Relaxed structures: amorphous In40Sn24Ga23Zn13 oxide

A learned potential made each cell by melting and quenching, and DFT then relaxed it at 0 K.

A cell of the glass, with its volume free (Ga9In15O59Sn9Zn5), relaxed in r2SCAN+rVV10:
97
Lattice="10.6423 0 0 0 10.6423 0 0 0 10.6423" pbc="T T T"
O 5.432 8.975 0.09
O 6.839 2.006 0.194
O 4.087 3.484 0.423
O 2.122 9.193 0.437
Zn 6.215 3.874 0.466
O 9.4 4.986 0.83
O 10.623 0.031 0.866
In 8.778 1.304 0.886
O 1.472 5.073 0.957
Ga 6.128 7.356 1.04
In 5.812 0.179 1.137
In 3.496 5.524 1.053
O 7.778 10.186 1.226
Sn 1.92 0.369 1.368
O 5.732 5.553 1.41
O 10.282 7.51 1.448
Zn 9.427 9.185 1.361
O 3.941 0.926 1.509
O 4.026 7.532 1.728
In 0.195 3.555 1.869
O 1.804 2.185 2.408
Sn 3.829 2.684 2.483
In 8.992 6.109 2.497
O 7.338 7.518 2.465
O 9.356 2.229 2.659
O 5.792 3.159 2.689
O 3.465 4.658 3.102
O 5.288 9.695 3.06
O 2.295 9.877 3.064
O 9.402 9.616 3.447
Sn 3.764 8.37 3.549
O 0.057 4.88 3.577
In 5.583 5.243 3.571
O 7.682 4.821 3.661
Ga 7.998 8.463 3.901
O 7.179 1.081 3.967
O 1.995 7.421 4.02
Ga 7.193 2.954 4.087
In 9.432 0.94 4.309
O 3.92 1.56 4.306
O 9.288 7.142 4.376
In 0.39 8.694 4.448
O 4.972 6.992 4.543
Ga 2.493 0.367 4.567
In 1.898 5.415 4.558
Sn 5.737 10.623 4.787
O 0.745 0.213 4.995
O 8.789 2.94 5.23
In 9.194 5.044 5.244
O 6.913 9.009 5.252
O 3.756 9.721 5.345
O 5.879 3.696 5.365
O 2.519 3.726 5.627
In 4.243 2.612 6.193
O 8.869 0.241 6.281
O 0.329 5.225 6.364
In 6.17 7.386 6.385
O 10.555 8.394 6.504
O 5.573 0.818 6.593
O 7.795 5.787 6.684
O 2.393 6.654 6.712
Zn 9.255 2.019 6.899
Ga 1.42 3.73 7.087
O 5.141 5.797 7.299
In 6.599 4.246 7.388
O 2.941 1.487 7.478
Sn 0.535 6.856 7.598
In 3.964 10.231 7.583
Sn 9.296 9.558 7.698
O 0.077 2.824 7.78
O 7.936 8.018 7.803
O 5.377 8.685 7.87
O 7.963 2.749 8.088
O 5.133 3.005 8.208
Sn 3.437 5.976 8.248
O 2.668 4.079 8.482
O 0.17 10.629 8.483
In 6.566 1.367 8.675
O 2.776 8.929 8.681
Ga 8.029 6.402 8.83
O 9.781 5.705 8.865
O 7.818 10.353 8.979
O 10.409 8.18 9.181
Ga 6.694 8.859 9.185
Zn 0.426 1.705 9.279
O 1.643 6.468 9.258
Sn 3.58 2.335 9.362
O 7.162 4.841 9.441
O 4.764 0.609 9.459
Zn 8.906 3.842 9.547
Ga 1.14 9.433 9.485
O 4.165 6.636 9.975
O 2.057 1.378 10.218
O 7.4 7.464 10.262
Ga 3.663 8.426 10.361
O 10.019 2.663 10.572
Sn 0.156 6.27 10.626

A cell of the glass, with its volume free (Ga9In15O59Sn9Zn5), relaxed in r2SCAN+rVV10:
97
Lattice="10.6542 0 0 0 10.6542 0 0 0 10.6542" pbc="T T T"
O 1.678 6.533 0.301
In 5.57 2.36 0.542
Zn 2.78 0.667 0.59
O 7.23 6.151 0.693
O 4.31 7.218 0.737
O 9.598 7.394 1.01
O 1.585 3.621 1.057
Sn 5.364 5.551 1.096
O 9.742 1.65 1.236
In 0.083 5.406 1.319
Zn 0.498 9.749 1.285
In 8.279 3.381 1.356
O 7.212 1.446 1.451
O 6.115 3.9 2.005
Sn 2.639 7.067 2.023
Ga 8.017 7.275 2.034
O 4.205 1.688 2.095
O 1.559 0.648 2.173
In 3.004 3.404 2.545
O 1.38 8.585 2.51
O 7.115 8.943 2.542
O 9.618 9.639 2.486
Sn 8.127 0.197 2.647
O 3.833 5.334 2.59
Ga 0.19 2.171 2.671
O 9.855 3.902 2.667
O 3.749 8.703 2.868
O 1.153 6.074 3.011
O 6.087 6.527 3.138
Sn 5.53 8.365 3.55
Ga 2.298 10.044 3.452
O 8.988 6.759 3.56
Ga 4.918 1.369 3.822
O 9.449 1.431 3.895
O 1.486 2.887 3.863
O 6.602 0.613 4.005
In 10.445 8.299 3.982
Zn 0.67 4.793 4.342
In 5.424 4.825 4.322
O 3.66 0.178 4.511
O 4.284 3.012 4.52
O 7.384 4.326 4.565
O 1.045 9.922 4.786
Zn 8.562 2.883 4.887
Ga 8.57 5.677 5.027
O 8.97 9.516 5.28
O 9.851 4.387 5.528
O 5.829 8.821 5.453
O 2.187 4.978 5.594
O 3.286 8.052 5.596
In 10.382 0.539 5.756
In 2.496 2.969 5.822
O 0.145 7.266 5.868
In 7.224 10.524 5.935
O 5.224 5.619 6.255
O 8.08 6.89 6.297
Sn 3.997 9.712 6.255
O 5.318 0.593 6.513
O 8.234 1.662 6.466
O 0.755 2.158 6.578
In 2.13 6.723 6.646
Sn 9.428 8.286 6.978
In 6.215 7.314 7.08
In 10.33 3.703 7.525
O 10.404 9.993 7.49
O 2.991 0.225 7.557
O 7.569 9.155 7.586
O 5.818 3.06 7.672
O 3.338 3.185 7.805
O 8.389 4.346 7.952
Sn 4.532 1.498 8.14
Sn 4.865 4.779 8.145
Sn 7.63 2.466 8.314
O 3.497 6.184 8.276
O 1.674 7.995 8.331
O 4.997 8.81 8.275
O 1.022 4.751 8.652
In 1.395 10.087 8.743
O 9.487 2.022 8.817
O 6.355 6.029 8.812
O 9.503 7.327 8.823
O 6.366 0.866 9.034
Ga 6.554 9.659 9.069
Zn 0.636 6.556 9.273
Ga 7.92 5.253 9.6
In 3.459 7.831 9.572
O 1.395 1.441 9.785
In 2.296 3.47 9.757
O 3.973 1.705 10.053
O 7.118 3.399 10.119
Ga 10.272 1.24 10.215
O 10.323 9.967 10.223
O 4.432 4.359 10.273
Ga 9.128 8.484 10.251
O 7.452 9.113 10.508
O 2.601 9.556 10.451
O 9.383 4.644 10.618

A cell of the glass, with its volume free (Ga8In16O61Sn10Zn5), relaxed in r2SCAN+rVV10:
100
Lattice="10.8381 0 0 0 10.8381 0 0 0 10.8381" pbc="T T T"
O 7.904 10.46 0.031
Sn 7.025 1.474 0.053
O 8.744 2.59 0.321
In 7.842 6.734 0.321
O 5.752 2.878 0.658
O 5.515 0.286 0.797
O 0.653 3.837 0.813
O 1.504 6.767 0.923
O 2.878 1.362 0.985
O 9.362 5.587 1.137
Sn 6.508 9.556 1.521
O 1.453 9.861 1.607
O 3.747 4.063 1.678
Sn 8.503 3.966 1.782
In 3.278 6.034 1.759
O 6.808 5.121 1.897
O 7.432 7.877 2.19
Zn 0.858 8.113 2.16
Zn 4.155 0.674 2.327
O 10.668 1.578 2.364
Sn 5.513 3.55 2.612
Sn 0.865 3.29 2.739
O 7.466 2.649 2.883
O 10.073 7.496 2.905
O 5.016 9.731 2.975
O 4.209 7.239 3.133
O 7.528 10.486 3.105
O 9.949 4.197 3.239
In 1.004 0.058 3.403
O 1.911 4.875 3.421
In 6.289 6.591 3.51
In 8.868 1.248 3.622
O 4.747 2.023 3.639
In 8.759 8.785 3.79
Ga 9.944 5.961 3.887
Ga 3.506 8.907 3.875
O 2.968 0.048 3.961
O 1.671 8.573 3.989
O 5.405 4.816 4.154
O 10.01 10.435 4.213
O 1.288 2.26 4.511
O 8.156 5.818 4.501
O 6.948 8.182 4.865
In 6.034 10.131 4.857
In 3.302 1.773 5.228
O 9.297 2.501 5.229
Ga 1.907 5.122 5.264
O 0.264 6.155 5.271
Zn 8.216 4.074 5.467
O 4.423 8.849 5.56
O 9.482 8.427 5.857
O 7.695 0.111 5.971
O 3.372 3.878 6.048
Zn 5.268 4.33 6.026
In 1.014 8.099 5.95
O 4.764 0.575 6.247
O 2.659 6.577 6.15
Sn 0.059 2.307 6.376
In 7.847 7.011 6.443
Ga 4.3 7.262 6.464
Ga 9.302 10.161 6.533
O 6.788 3.306 6.611
O 0.015 0.276 6.685
O 0.896 4.205 6.757
O 5.669 6.09 6.796
O 8.776 5.234 7.046
O 2.265 9.645 6.967
O 2.022 1.846 7.076
In 6.49 1.34 7.219
Zn 10.615 5.639 7.634
Ga 4.081 9.927 7.64
O 0.342 7.501 7.837
Ga 1.529 0.228 7.938
O 9.744 2.447 8.042
Sn 2.527 3.889 7.997
O 4.178 7.996 8.213
O 7.201 7.586 8.316
O 5.9 10.35 8.264
O 9.134 9.701 8.412
In 8.132 3.896 8.56
O 4.32 4.191 8.866
O 7.028 2.103 9.038
O 3.196 0.068 9.069
In 5.471 6.172 9.074
Ga 10.488 8.603 9.14
O 1.656 5.536 9.153
Sn 7.288 9.332 9.211
O 10.048 4.588 9.394
In 2.577 7.362 9.47
O 0.513 0.568 9.609
O 2.021 2.812 9.567
O 1.366 8.978 9.842
O 7.126 5.232 9.853
In 10.723 2.563 9.967
O 9.778 7.431 10.35
In 3.766 3.035 10.7
O 4.101 6.578 10.667
O 6.398 8.283 10.708
Sn 2.022 10.733 10.749
Sn 0.15 5.672 10.756

A cell of the glass, with its volume free (Ga9In15O59Sn9Zn5), relaxed in r2SCAN+rVV10:
97
Lattice="10.6985 0 0 0 10.6985 0 0 0 10.6985" pbc="T T T"
O 7.475 10.57 0.075
O 10.624 0.816 0.178
O 10.095 3.588 0.344
Zn 0.276 5.293 0.324
O 4.769 4.75 0.431
Sn 3.496 0.487 0.496
O 5.828 8.009 0.497
Sn 7.74 8.75 0.592
Sn 1.696 7.893 0.717
O 7.633 2.318 0.798
O 2.022 4.173 0.852
O 5.074 1.584 1.024
Sn 0.914 2.372 0.999
O 7.734 5.422 1.448
O 0.564 6.521 1.731
O 3.36 7.14 1.734
In 8.704 3.656 1.93
O 3.845 9.94 2.031
O 2.228 1.262 2.128
O 8.769 7.99 2.063
In 3.486 5.065 2.177
Sn 4.913 8.274 2.331
O 1.118 9.101 2.346
In 6.616 1.024 2.356
O 6.589 9.471 2.47
O 10.532 2.913 2.854
Ga 7.784 6.567 2.92
O 8.533 0.27 3.141
Ga 2.307 10.29 3.06
O 5.927 6.698 3.16
O 4.658 3.684 3.279
O 7.51 2.758 3.52
In 0.052 7.607 3.455
Ga 7.94 9.354 3.809
O 2.264 5.43 3.874
O 5.263 0.971 4.092
Zn 3.704 2.142 4.294
O 7.929 5.275 4.301
O 4.416 8.599 4.286
In 0.689 4.121 4.353
Sn 6.249 4.145 4.355
O 8.77 7.755 4.412
In 9.114 1.593 4.596
O 2.756 0.144 4.777
O 1.212 8.286 5.016
Zn 5.453 7.221 5.111
O 10.516 5.95 5.221
O 2.511 3.236 5.385
O 6.956 9.558 5.411
Sn 4.89 10.197 5.432
Ga 3.073 5.032 5.547
O 10.022 10.419 5.493
O 10.352 2.859 5.599
O 4.873 5.387 5.551
Ga 8.668 6.363 5.863
In 1.3 10.075 6.083
O 6.296 3.424 6.205
O 7.96 1.132 6.31
O 6.866 6.902 6.372
Ga 0.764 7.176 6.431
O 4.743 1.125 6.781
O 2.326 6.17 6.836
Sn 8.583 9.965 6.855
O 4.485 8.859 6.972
Ga 6.492 1.85 7.064
O 8.413 5.029 7.133
O 9.627 7.755 7.159
In 0.471 2.568 7.412
In 6.225 5.092 7.454
O 1.689 0.809 7.64
O 1.436 8.67 7.697
Zn 6.154 8.034 7.771
O 2.14 3.508 8.144
In 3.231 7.642 8.171
O 7.175 9.522 8.174
Sn 3.4 1.825 8.254
O 9.682 10.649 8.404
O 9.542 2.77 8.577
O 5.116 6.524 8.64
O 4.633 3.402 8.729
Ga 8.955 4.474 8.781
O 6.872 1.744 8.862
Ga 9.694 7.413 9.039
O 10.284 5.676 9.246
O 4.315 0.331 9.334
Zn 6.144 10.641 9.296
O 7.159 4.534 9.412
In 0.768 10.192 9.352
In 3.093 4.65 9.68
O 2.377 6.638 9.844
O 7.992 7.414 9.799
In 8.815 1.334 9.915
O 2.379 1.83 10.192
O 10.67 8.41 10.254
In 5.937 2.979 10.398
O 2.451 9.524 10.443
In 6.319 6.091 10.551

A cell of the glass, with its volume free (Ga9In15O59Sn9Zn5), relaxed in r2SCAN+rVV10:
97
Lattice="10.6506 0 0 0 10.6506 0 0 0 10.6506" pbc="T T T"
In 4.024 10.041 0.004
Sn 7.567 9.98 0.083
O 2.14 3.293 0.737
O 10.088 2.213 0.939
O 0.818 8.776 0.932
In 0.544 0.271 0.999
O 3.079 5.986 1.013
Zn 7.71 5.444 1.163
O 9.238 10.112 1.153
Zn 2.286 7.701 1.347
O 5.825 6.269 1.403
O 9.144 6.736 1.522
O 2.585 0.374 1.604
O 5.547 3.47 1.571
In 3.696 2.168 1.741
O 3.91 8.854 1.764
O 6.87 9.51 1.904
In 1.845 4.76 2.227
Ga 9.487 2.792 2.642
O 8.089 4.186 2.63
In 5.641 7.992 2.648
O 7.997 1.593 2.822
O 1.176 6.673 2.922
Ga 6.487 2.64 2.959
Zn 4.855 5.08 3.023
Sn 8.572 10.299 3.005
Ga 10.015 7.085 3.098
O 5.164 1.295 3.166
O 3.386 3.636 3.213
O 0.393 3.651 3.173
Ga 3.221 10.01 3.194
O 10.434 0.635 3.297
O 9.365 8.629 3.913
O 6.667 6.646 4.03
O 4.027 6.674 3.968
O 1.769 9.19 4.027
O 2.721 0.985 4.342
O 6.052 3.932 4.283
O 4.725 9.182 4.285
O 9.622 5.93 4.522
Zn 2.2 7.323 4.52
Sn 7.834 4.984 4.552
O 7.369 10.113 4.605
Ga 2.618 2.869 4.783
O 9.139 3.263 4.818
Ga 0.055 4.388 4.911
Sn 0.906 0.164 4.959
In 5.465 0.366 5
O 1.923 4.671 5.012
Sn 5.253 7.221 5.535
Zn 8.652 1.666 5.698
Sn 8.447 8.936 5.804
O 9.751 0.089 5.99
O 6.785 1.753 5.986
O 1.027 2.112 5.951
O 3.654 2.995 6.375
In 5.731 3.583 6.427
O 7.081 7.579 6.378
O 7.522 4.752 6.546
O 4.851 5.517 6.515
O 2.136 7.147 6.525
O 0.018 4.667 6.798
In 2.886 5.09 6.813
O 9.91 8.142 6.828
O 1.657 10.139 6.798
O 4.686 0.379 6.929
O 4.642 8.271 7.16
In 2.884 1.174 7.496
Ga 0.323 3 7.512
O 7.748 9.92 7.51
In 0.316 6.525 7.684
In 6.443 0.78 7.989
Sn 2.809 8.555 7.988
In 10.421 9.837 7.996
O 6.162 2.81 8.342
O 9.331 2.87 8.344
In 6.584 8.169 8.345
In 8.095 4.865 8.523
O 1.807 2.622 8.572
O 2.093 5.396 8.699
O 0.944 8.206 8.86
O 2.863 10.319 9.012
O 9.672 6.013 9.232
O 6.36 6.303 9.218
O 10.407 0.495 9.552
O 5.895 9.782 9.612
Ga 2.507 3.924 9.738
O 3.775 7.88 9.742
O 8.394 8.551 9.658
O 4.391 4.273 9.776
Ga 9.291 1.981 9.962
O 7.529 1.26 10.082
Sn 5.957 2.961 10.305
O 7.667 4.044 10.404
Sn 4.663 6.192 10.358
In 10.067 7.656 10.525
O 4.65 1.453 10.617

A cell of the glass, with its volume free (Ga9In15O59Sn9Zn5), relaxed in r2SCAN+rVV10:
97
Lattice="10.8494 0 0 0 10.8494 0 0 0 10.8494" pbc="T T T"
Zn 5.097 3.612 0.09
O 3.203 3.543 0.316
O 4.593 8.043 0.283
In 2.137 5.335 0.522
Ga 0.403 8.381 0.518
O 4.157 0.348 0.565
O 1.321 1.722 0.801
Sn 8.249 10.75 0.754
In 9.21 5.864 1.149
O 1.914 7.314 1.075
O 6.432 9.709 1.222
Sn 10.58 2.937 1.307
O 1.09 9.83 1.441
O 9.61 1.208 1.548
O 8.716 3.857 1.519
O 6.839 1.413 1.593
O 0.314 5.005 1.65
Sn 2.473 0.407 1.731
O 7.292 6.746 1.674
O 10.087 7.583 1.758
O 5.794 4.099 1.967
In 3.469 7.96 2.209
Sn 5.326 0.258 2.297
Ga 7.313 3.017 2.331
O 8.626 9.816 2.538
O 2.825 5.083 2.658
O 3.676 9.939 2.861
In 10.535 10.52 2.872
O 3.892 1.604 3.071
Zn 6.311 5.683 3.14
In 6.983 8.596 3.09
In 4.131 3.61 3.205
O 0.269 3.119 3.318
O 5.211 7.331 3.283
O 1.483 0.636 3.509
Sn 1.047 5.019 3.556
Zn 9.832 7.679 3.615
O 6.239 10.447 3.985
O 7.105 2.683 4.121
O 2.541 7.439 4.191
O 10.404 6.022 4.355
O 9.678 0.638 4.562
Zn 7.704 0.959 4.583
O 10.81 9.119 4.577
O 7.46 5.589 4.671
O 8.308 8.221 4.738
Ga 2.829 0.655 4.843
Ga 0.017 2.075 4.823
O 4.842 4.679 4.797
In 4.289 6.723 5.225
Ga 1.573 8.508 5.329
O 1.504 4.739 5.477
O 1.705 1.955 5.72
O 4.397 0.937 5.829
In 6.679 3.918 5.778
O 5.853 8.026 5.965
Sn 9.352 9.753 5.958
O 2.35 10.029 5.985
O 9.826 2.914 6.097
Ga 10.776 5.818 6.204
In 5.742 10.089 6.167
Sn 7.563 6.885 6.261
O 7.708 10.84 6.277
O 0.671 7.536 6.624
Ga 1.685 3.532 6.91
O 9.083 5.675 7.011
O 6.36 2.329 7.145
O 3.477 6.714 7.11
O 6.298 5.49 7.165
O 10.414 0.006 7.321
O 8.665 8.353 7.269
Zn 1.532 0.334 7.409
Ga 9.904 1.808 7.558
O 3.428 3.477 7.698
Sn 4.462 1.652 7.79
O 0.68 5.024 7.825
O 0.763 2.339 8.114
O 5.241 10.606 8.139
In 4.512 5.302 8.278
In 1.737 6.91 8.323
O 2.837 0.881 8.734
O 8.778 2.655 8.784
In 9.689 4.612 8.836
Ga 7.097 1.89 8.872
In 9.049 8.154 9.272
O 5.428 2.362 9.532
O 2.927 5.826 9.563
O 0.31 7.721 9.615
O 6.899 8.286 9.566
In 1.993 2.497 9.819
O 7.353 0.328 9.851
O 5.726 5.23 10.038
O 8.74 6.098 9.995
In 5.457 9.91 10.08
O 0.159 3.756 10.34
O 9.591 9.538 10.7
Sn 6.218 6.943 10.813
